Relaxed structures from a DFT study of Mo(HBr)(NH)Br3 adsorbed on Mo/N-terminated β-Mo2N(001)

They can include metastable forms and reference structures, such as a clean host or a free molecule. Learned potentials proposed many of the starting structures, and made any amorphous part.

A slab (Br4H2Mo73N37), relaxed in rev-vdW-DF2 with the first 72 atoms held:
116
Lattice="12.0037 0 0 -3.0009 9.0027 0 0 0 27.5" pbc="T T F"
Mo 1.511 1.5 6
Mo 7.512 1.5 6
Mo -1.49 4.501 6
Mo 4.511 4.501 6
Mo 1.51 7.502 6
Mo 7.512 7.502 6
N 0.01 0 6.094
N 6.012 0 6.094
N 3.011 3.001 6.094
N 9.013 3.001 6.094
N 0.01 6.002 6.094
N 6.012 6.002 6.094
Mo 4.511 1.5 6.189
Mo 10.513 1.5 6.189
Mo 1.511 4.501 6.189
Mo 7.512 4.501 6.189
Mo -1.49 7.502 6.189
Mo 4.511 7.502 6.189
Mo 3.011 0 7.997
Mo 9.013 0 7.997
Mo 0.01 3.001 7.997
Mo 6.012 3.001 7.997
Mo 3.011 6.002 7.997
Mo 9.013 6.002 7.997
N 1.511 1.5 8.091
N 7.512 1.5 8.091
N -1.49 4.501 8.091
N 4.511 4.501 8.091
N 1.51 7.502 8.091
N 7.512 7.502 8.091
Mo 0.01 0 8.185
Mo 6.012 0 8.185
Mo 3.011 3.001 8.185
Mo 9.013 3.001 8.185
Mo 0.01 6.002 8.185
Mo 6.012 6.002 8.185
Mo 4.511 1.5 9.993
Mo 10.513 1.5 9.993
Mo 1.511 4.501 9.993
Mo 7.512 4.501 9.993
Mo -1.49 7.502 9.993
Mo 4.511 7.502 9.993
N 3.011 0 10.088
N 9.013 0 10.088
N 0.01 3.001 10.088
N 6.012 3.001 10.088
N 3.011 6.002 10.088
N 9.013 6.002 10.088
Mo 1.511 1.5 10.182
Mo 7.512 1.5 10.182
Mo -1.49 4.501 10.182
Mo 4.511 4.501 10.182
Mo 1.51 7.502 10.182
Mo 7.512 7.502 10.182
Mo 0.01 0 11.99
Mo 6.012 0 11.99
Mo 3.011 3.001 11.99
Mo 9.013 3.001 11.99
Mo 0.01 6.002 11.99
Mo 6.012 6.002 11.99
N 4.511 1.5 12.084
N 10.513 1.5 12.084
N 1.511 4.501 12.084
N 7.512 4.501 12.084
N -1.49 7.502 12.084
N 4.511 7.502 12.084
Mo 3.011 0 12.178
Mo 9.013 0 12.178
Mo 0.01 3.001 12.178
Mo 6.012 3.001 12.178
Mo 3.011 6.002 12.178
Mo 9.013 6.002 12.178
N 5.996 0.01 14.046
N 9.011 2.999 14.037
N 0.013 6.001 14.049
N 6.004 6.015 14.048
Mo 7.512 1.529 14.134
N 3.01 3.005 14.054
Mo 4.535 4.51 14.143
Mo 10.491 4.494 14.129
Mo 7.517 7.47 14.144
N -2.979 8.995 14.05
Mo 1.512 1.502 14.16
Mo 4.48 1.482 14.249
Mo 7.522 4.501 14.241
Mo -1.465 7.525 14.249
Mo 1.513 7.495 14.159
Mo 10.507 1.488 14.256
Mo 1.517 4.51 14.262
Mo 4.501 7.516 14.253
Mo 0.004 0.043 16.042
Mo 3.005 0.003 15.962
Mo 9.014 0.008 15.961
Mo 0.012 3.001 15.969
Mo 0.036 6.018 16.046
Mo 3.002 6.007 15.98
Mo 2.994 8.983 16.037
Mo 2.969 2.99 16.051
Mo 6.035 3.041 16.071
Mo 6.056 5.963 16.127
Mo 8.985 5.968 16.063
N 7.498 1.452 16.235
Mo 8.954 3.051 16.193
N -1.431 4.497 16.223
N 4.443 4.513 16.229
N 7.516 7.554 16.236
N 1.512 1.49 16.359
N 1.496 7.518 16.352
N 8.888 3.102 18.197
Mo 7.562 4.442 18.204
Br 5.644 2.695 18.637
Br 9.327 6.335 18.646
Br 5.704 6.322 18.694
H 9.354 2.604 18.965
Br 7.693 4.189 21.024
H 8.686 5.217 21.241

A slab (Br4H2Mo73N37), relaxed in rev-vdW-DF2 with the first 72 atoms held:
116
Lattice="12.0037 0 0 -3.0009 9.0027 0 0 0 27.5" pbc="T T F"
Mo 1.511 1.5 6
Mo 7.512 1.5 6
Mo -1.49 4.501 6
Mo 4.511 4.501 6
Mo 1.51 7.502 6
Mo 7.512 7.502 6
N 0.01 0 6.094
N 6.012 0 6.094
N 3.011 3.001 6.094
N 9.013 3.001 6.094
N 0.01 6.002 6.094
N 6.012 6.002 6.094
Mo 4.511 1.5 6.189
Mo 10.513 1.5 6.189
Mo 1.511 4.501 6.189
Mo 7.512 4.501 6.189
Mo -1.49 7.502 6.189
Mo 4.511 7.502 6.189
Mo 3.011 0 7.997
Mo 9.013 0 7.997
Mo 0.01 3.001 7.997
Mo 6.012 3.001 7.997
Mo 3.011 6.002 7.997
Mo 9.013 6.002 7.997
N 1.511 1.5 8.091
N 7.512 1.5 8.091
N -1.49 4.501 8.091
N 4.511 4.501 8.091
N 1.51 7.502 8.091
N 7.512 7.502 8.091
Mo 0.01 0 8.185
Mo 6.012 0 8.185
Mo 3.011 3.001 8.185
Mo 9.013 3.001 8.185
Mo 0.01 6.002 8.185
Mo 6.012 6.002 8.185
Mo 4.511 1.5 9.993
Mo 10.513 1.5 9.993
Mo 1.511 4.501 9.993
Mo 7.512 4.501 9.993
Mo -1.49 7.502 9.993
Mo 4.511 7.502 9.993
N 3.011 0 10.088
N 9.013 0 10.088
N 0.01 3.001 10.088
N 6.012 3.001 10.088
N 3.011 6.002 10.088
N 9.013 6.002 10.088
Mo 1.511 1.5 10.182
Mo 7.512 1.5 10.182
Mo -1.49 4.501 10.182
Mo 4.511 4.501 10.182
Mo 1.51 7.502 10.182
Mo 7.512 7.502 10.182
Mo 0.01 0 11.99
Mo 6.012 0 11.99
Mo 3.011 3.001 11.99
Mo 9.013 3.001 11.99
Mo 0.01 6.002 11.99
Mo 6.012 6.002 11.99
N 4.511 1.5 12.084
N 10.513 1.5 12.084
N 1.511 4.501 12.084
N 7.512 4.501 12.084
N -1.49 7.502 12.084
N 4.511 7.502 12.084
Mo 3.011 0 12.178
Mo 9.013 0 12.178
Mo 0.01 3.001 12.178
Mo 6.012 3.001 12.178
Mo 3.011 6.002 12.178
Mo 9.013 6.002 12.178
N 9.005 3.004 14.042
N 5.999 6.012 14.047
N -2.986 8.992 14.043
N 6.006 0.003 14.052
Mo 7.506 1.523 14.108
N 3.008 3 14.057
N 0.022 5.989 14.054
Mo 7.535 7.5 14.113
Mo 1.484 1.497 14.151
Mo 10.524 1.512 14.233
Mo -1.487 4.469 14.151
Mo 4.503 4.507 14.162
Mo 1.518 7.502 14.163
Mo 4.468 7.47 14.248
Mo 4.516 1.509 14.268
Mo 1.534 4.518 14.255
Mo 7.518 4.527 14.253
Mo -1.493 7.479 14.255
Mo 3.028 0.005 15.973
Mo 6.006 3.004 15.973
Mo 0.029 6.03 16.044
Mo 3.018 6.012 15.973
Mo 5.99 5.98 16.038
Mo 9.014 6.005 15.966
Mo 2.979 8.98 16.048
Mo 9.031 0.029 16.113
Mo 11.961 0.062 16.109
Mo 0.004 2.984 16.09
Mo 3.047 3.017 16.053
Mo 9.08 2.966 16.109
N 1.578 1.488 16.24
N 7.447 1.528 16.202
N -1.479 4.554 16.245
N 7.521 7.45 16.215
N 4.499 4.518 16.358
N 1.52 7.491 16.363
N 9.093 0.102 18.111
Mo 10.429 1.426 18.163
Br 0.283 3.267 18.677
Br 8.656 3.345 18.655
Br -2.672 8.651 18.668
H 5.565 8.609 18.84
Br 10.132 1.266 20.974
H 11.153 0.257 21.152

A slab (Br4H2Mo73N37), relaxed in rev-vdW-DF2 with the first 72 atoms held:
116
Lattice="12.0037 0 0 -3.0009 9.0027 0 0 0 27.5" pbc="T T F"
Mo 1.511 1.5 6
Mo 7.512 1.5 6
Mo -1.49 4.501 6
Mo 4.511 4.501 6
Mo 1.51 7.502 6
Mo 7.512 7.502 6
N 0.01 0 6.094
N 6.012 0 6.094
N 3.011 3.001 6.094
N 9.013 3.001 6.094
N 0.01 6.002 6.094
N 6.012 6.002 6.094
Mo 4.511 1.5 6.189
Mo 10.513 1.5 6.189
Mo 1.511 4.501 6.189
Mo 7.512 4.501 6.189
Mo -1.49 7.502 6.189
Mo 4.511 7.502 6.189
Mo 3.011 0 7.997
Mo 9.013 0 7.997
Mo 0.01 3.001 7.997
Mo 6.012 3.001 7.997
Mo 3.011 6.002 7.997
Mo 9.013 6.002 7.997
N 1.511 1.5 8.091
N 7.512 1.5 8.091
N -1.49 4.501 8.091
N 4.511 4.501 8.091
N 1.51 7.502 8.091
N 7.512 7.502 8.091
Mo 0.01 0 8.185
Mo 6.012 0 8.185
Mo 3.011 3.001 8.185
Mo 9.013 3.001 8.185
Mo 0.01 6.002 8.185
Mo 6.012 6.002 8.185
Mo 4.511 1.5 9.993
Mo 10.513 1.5 9.993
Mo 1.511 4.501 9.993
Mo 7.512 4.501 9.993
Mo -1.49 7.502 9.993
Mo 4.511 7.502 9.993
N 3.011 0 10.088
N 9.013 0 10.088
N 0.01 3.001 10.088
N 6.012 3.001 10.088
N 3.011 6.002 10.088
N 9.013 6.002 10.088
Mo 1.511 1.5 10.182
Mo 7.512 1.5 10.182
Mo -1.49 4.501 10.182
Mo 4.511 4.501 10.182
Mo 1.51 7.502 10.182
Mo 7.512 7.502 10.182
Mo 0.01 0 11.99
Mo 6.012 0 11.99
Mo 3.011 3.001 11.99
Mo 9.013 3.001 11.99
Mo 0.01 6.002 11.99
Mo 6.012 6.002 11.99
N 4.511 1.5 12.084
N 10.513 1.5 12.084
N 1.511 4.501 12.084
N 7.512 4.501 12.084
N -1.49 7.502 12.084
N 4.511 7.502 12.084
Mo 3.011 0 12.178
Mo 9.013 0 12.178
Mo 0.01 3.001 12.178
Mo 6.012 3.001 12.178
Mo 3.011 6.002 12.178
Mo 9.013 6.002 12.178
N 0.003 0.017 14.04
Mo 1.523 1.48 13.993
N -0.012 6.003 14.033
Mo 1.559 7.457 13.986
N 3.014 8.989 14.036
N 3.013 3.006 14.087
N 8.999 3.007 14.075
N 6.022 6.006 14.082
Mo 4.527 1.533 14.243
Mo 7.5 1.492 14.181
Mo -1.499 4.544 14.194
Mo 4.546 4.456 14.192
Mo -1.559 7.484 14.248
Mo 7.543 7.511 14.187
Mo 10.475 1.478 14.259
Mo 1.474 4.521 14.264
Mo 7.521 4.521 14.282
Mo 4.493 7.513 14.268
N 1.432 1.456 16.041
Mo 5.966 2.951 16.033
Mo 0.102 3.095 16.036
Mo 3.009 6.019 15.955
Mo 8.971 5.985 16.009
Mo 0.014 8.942 15.969
Mo 6 8.982 15.987
Mo 5.988 0.13 16.067
Mo 9.051 3.018 16.06
Mo 2.986 3.158 16.132
Mo 5.939 6.016 16.069
Mo -0.083 6.095 16.077
N 1.593 7.482 16.084
Mo 8.881 8.958 16.095
N 7.587 1.525 16.327
N -1.504 4.542 16.366
N 4.528 4.52 16.376
N 7.435 7.427 16.363
N 1.532 3.214 17.656
Mo 2.203 1.223 17.96
Br 4.979 1.487 18.264
H 1.488 3.93 18.39
Br -0.357 7.451 18.452
Br 11.649 0.668 18.641
Br 2.455 1.493 20.721
H 3.899 1.643 20.785
